Relaxed point defects in TiNi4As2 (P42/mnm)

Each is one defect in a periodic cell, named by the atoms that it adds and removes. Nearby atoms may have rearranged, and its site needn't be the most stable one. Unless it was free, the lattice is the bulk crystal's, which may come from another functional.

One interstitial C atom (As16CNi32Ti8, net moment 5 μB), relaxed in r2SCAN with the lattice free:
57
Lattice="-7.057 -6.9726 0 -6.9173 6.8328 0 0.0699 6.9027 -7.4224" pbc="T T T"
As -4.944 8.746 -7.402
Ni -7.974 9.637 -7.41
Ti -3.424 3.38 -5.727
As -8.484 1.408 -5.608
Ni -6.354 2.301 -5.623
Ti -10.43 3.33 -5.568
Ni -7.568 4.451 -5.597
As -12.361 5.283 -5.593
As -5.418 5.332 -5.576
Ni -9.342 6.198 -5.557
Ni -2.337 6.252 -5.623
Ni -11.478 7.423 -5.591
As -8.336 8.243 -5.583
Ni -7.433 11.381 -5.629
Ni -4.496 7.42 -5.542
Ni -6.255 9.208 -5.547
As -8.683 -1.784 -3.731
Ti -6.902 -0.017 -3.731
Ni -9.81 0.909 -3.731
Ni -2.928 1.288 -3.731
As -11.932 1.826 -3.731
As -5.156 1.825 -3.731
Ni -8.077 2.713 -3.731
Ni -1.175 2.933 -3.731
C -3.114 3.411 -3.731
Ni -12.808 3.954 -3.731
Ni -5.948 4.003 -3.731
As -8.9 4.85 -3.731
Ni -3.901 5.385 -3.731
Ni -11.037 5.746 -3.731
Ti -6.907 6.807 -3.731
As -5.443 -1.55 -1.868
Ni -2.425 -0.635 -1.905
Ni -11.553 0.447 -1.919
Ni -4.561 0.59 -1.871
As -8.484 1.408 -1.854
As -1.419 1.411 -1.878
Ni -13.312 2.235 -1.915
Ti -10.43 3.33 -1.894
Ni -7.568 4.451 -1.864
As -5.418 5.332 -1.886
Ni -7.572 -2.425 -1.833
Ni -9.394 -0.721 -1.838
Ni -6.354 2.301 -1.839
Ti -3.424 3.38 -1.735
Ni -8.114 -4.168 -0.052
As -12.001 1.773 -0.06
Ni -5.887 -2.904 -0.015
As -8.955 -2.026 0
Ni -11.108 -1.206 -0.019
Ni -4.121 -1.136 -0.02
Ti -6.957 -0.088 -0.009
Ni -9.835 0.995 -0.008
Ni -2.848 1.065 -0.031
Ni -5.817 3.999 -0.025
As -8.885 4.877 -0.039
Ti -6.887 6.814 -0.03
